Relaxed crystal structures

LaTi3O6 (P63/mcm), relaxed in r2SCAN+U:
{"group": "P6_3/mcm", "cell": {"a": 4.974, "c": 12.222}, "sites": [["La", "2b", 0, 0, 0], ["Ti", "2a", 0, 0, 0.25], ["Ti", "4c", "1/3", "2/3", 0.25], ["O", "12k", 0.3278, 0, 0.1504]]}

LaTi3O6 (P21/c), relaxed in r2SCAN+U:
{"group": "P2_1/n", "cell": {"a": 10.054, "b": 11.006, "c": 9.159, "beta": 107.32}, "sites": [["La", "4e", 0.7541, 0.6516, 0.3094], ["La", "4e", 0.7575, 0.6528, 0.6953], ["Ti", "4e", 0.4187, 0.1022, 0.225], ["Ti", "4e", 0.4164, 0.1015, 0.5531], ["Ti", "4e", 0.4187, 0.1085, 0.8961], ["Ti", "4e", 0.4332, 0.605, 0.2213], ["Ti", "4e", 0.4269, 0.6159, 0.5559], ["Ti", "4e", 0.4429, 0.6146, 0.9021], ["O", "4e", 0.2143, 0.1464, 0.1618], ["O", "4e", 0.2051, 0.1682, 0.4837], ["O", "4e", 0.2159, 0.1475, 0.8184], ["O", "4e", 0.1148, 0.4792, 0.1189], ["O", "4e", 0.1135, 0.4697, 0.4549], ["O", "4e", 0.1046, 0.4846, 0.7864], ["O", "4e", 0.5224, 0.7736, 0.2543], ["O", "4e", 0.5325, 0.7779, 0.5901], ["O", "4e", 0.5069, 0.7857, 0.9108], ["O", "4e", 0.4271, 0.43, 0.229], ["O", "4e", 0.4134, 0.4339, 0.5535], ["O", "4e", 0.4181, 0.4349, 0.8929]]}

LaTi3O6 (C2/c), relaxed in r2SCAN+U:
{"group": "C2/c", "cell": {"a": 9.236, "b": 10.176, "c": 12.023, "beta": 120.94}, "sites": [["La", "8f", 0.3089, 0.384, 0.2503], ["Ti", "8f", 0.8804, 0.1383, 0.0733], ["Ti", "8f", 0.2163, 0.1288, 0.065], ["Ti", "8f", 0.5417, 0.1327, 0.0657], ["O", "4e", 0, 0.0594, 0.25], ["O", "8f", 0.3296, 0.0834, 0.2481], ["O", "4a", 0, 0, 0], ["O", "8f", 0.1738, 0.494, 0.019], ["O", "8f", 0.2326, 0.2295, 0.5984], ["O", "8f", 0.5686, 0.2345, 0.5979], ["O", "8f", 0.9027, 0.2253, 0.6062]]}

LaTi3O6 (C2/m), relaxed in r2SCAN+U:
{"group": "C2/m", "cell": {"a": 5.246, "b": 9.094, "c": 5.929, "beta": 106.19}, "sites": [["La", "2c", 0, 0, 0.5], ["Ti", "2b", 0, 0.5, 0], ["Ti", "4g", 0, 0.1761, 0], ["O", "4i", 0.2187, 0, 0.1796], ["O", "8j", 0.2303, 0.3363, 0.1956]]}

LaTi3O6 (Cm), relaxed in r2SCAN+U:
{"group": "Cm", "cell": {"a": 20.651, "b": 3.945, "c": 5.833, "beta": 98.13}, "sites": [["La", "2a", 0.073, 0.5, 0.5365], ["La", "2a", 0.9328, 0.5, 0.9642], ["Ti", "2a", 0.0706, 0, -0.0031], ["Ti", "2a", 0.9354, 0, 0.4269], ["Ti", "2a", 0.2072, 0, 0.0761], ["Ti", "2a", 0.2094, 0, 0.5616], ["Ti", "2a", 0.7999, 0, 0.3893], ["Ti", "2a", 0.7949, 0, 0.8796], ["O", "2a", 0.016, 0, 0.6622], ["O", "2a", 0.9897, 0, 0.1484], ["O", "2a", 0.0586, 0.5, -0.0321], ["O", "2a", 0.947, 0.5, 0.4121], ["O", "2a", 0.1322, 0, 0.302], ["O", "2a", 0.1419, 0, 0.7905], ["O", "2a", 0.8717, 0, 0.6706], ["O", "2a", 0.865, 0, 0.1507], ["O", "2a", 0.2266, 0.5, 0.105], ["O", "2a", 0.2182, 0.5, 0.5905], ["O", "2a", 0.7813, 0.5, 0.3518], ["O", "2a", 0.7856, 0.5, 0.8548]]}

LaTi3O6 (P212121), relaxed in r2SCAN+U:
{"group": "P2_12_12_1", "cell": {"a": 9.54, "b": 9.161, "c": 11.06}, "sites": [["La", "4a", 0.7601, 0.3901, 0.9048], ["La", "4a", 0.7522, 0.7754, 0.9034], ["Ti", "4a", 0.4179, 0.079, 0.3559], ["Ti", "4a", 0.4188, 0.4214, 0.3522], ["Ti", "4a", 0.4155, 0.7525, 0.3499], ["Ti", "4a", 0.4476, 0.0802, 0.8597], ["Ti", "4a", 0.4299, 0.4213, 0.871], ["Ti", "4a", 0.4323, 0.7441, 0.8561], ["O", "4a", 0.2128, 0.0877, 0.4091], ["O", "4a", 0.2078, 0.4134, 0.4071], ["O", "4a", 0.2081, 0.758, 0.3912], ["O", "4a", 0.1219, 0.0808, 0.7213], ["O", "4a", 0.107, 0.417, 0.7245], ["O", "4a", 0.1063, 0.7447, 0.7338], ["O", "4a", 0.5131, 0.0841, 0.0404], ["O", "4a", 0.5351, 0.4109, 0.0268], ["O", "4a", 0.5178, 0.7501, 0.0273], ["O", "4a", 0.4144, 0.0815, 0.6724], ["O", "4a", 0.4277, 0.4181, 0.6866], ["O", "4a", 0.4246, 0.7466, 0.6801]]}

LaTi3O6 (P21/m), relaxed in r2SCAN+U:
{"group": "P2_1/m", "cell": {"a": 6.871, "b": 10.314, "c": 6.87, "beta": 95.6}, "sites": [["La", "2e", 0.0267, 0.25, 0.2547], ["La", "2e", 0.4058, 0.25, 0.6417], ["Ti", "4f", 0.1311, 0.065, 0.8645], ["Ti", "4f", 0.4697, 0.0734, 0.1937], ["Ti", "4f", 0.8017, 0.0658, 0.5445], ["O", "2e", 0.3947, 0.25, 0.2767], ["O", "2e", 0.0904, 0.25, 0.9152], ["O", "2e", 0.7448, 0.25, 0.5853], ["O", "2d", 0.5, 0, 0.5], ["O", "4f", 0.1553, 0.0186, 0.1668], ["O", "4f", 0.2322, 0.5986, 0.7606], ["O", "4f", 0.5618, 0.5981, 0.1043], ["O", "4f", 0.8935, 0.6057, 0.4442]]}

LaTi3O6 (P-1), relaxed in r2SCAN+U:
{"group": "P-1", "cell": {"a": 5.749, "b": 7.892, "c": 10.437, "alpha": 100.95, "beta": 97.68, "gamma": 90.34}, "sites": [["La", "2i", 0.2176, 0.4582, 0.356], ["La", "2i", 0.2195, 0.9681, 0.3569], ["Ti", "2i", 0.1296, 0.1428, 0.0811], ["Ti", "2i", 0.144, 0.6481, 0.0868], ["Ti", "2i", 0.2803, 0.2835, 0.6299], ["Ti", "2i", 0.2853, 0.7833, 0.6342], ["Ti", "2i", 0.3494, 0.3528, 0.909], ["Ti", "2i", 0.3407, 0.8519, 0.9106], ["O", "2i", -0.0129, 0.8001, 0.5019], ["O", "2i", 0.0611, 0.3028, 0.7622], ["O", "2i", 0.0553, 0.8287, 0.7675], ["O", "2i", 0.1374, 0.3964, 0.071], ["O", "2i", 0.1526, 0.8904, 0.0803], ["O", "2i", 0.2034, 0.5271, 0.6112], ["O", "2i", 0.3508, 0.0291, 0.6111], ["O", "2i", 0.3605, 0.6041, 0.9412], ["O", "2i", 0.3628, 0.1179, 0.9461], ["O", "2i", 0.4204, 0.1941, 0.232], ["O", "2i", 0.4325, 0.6696, 0.2368], ["O", "2i", 0.4894, 0.3004, 0.4996]]}
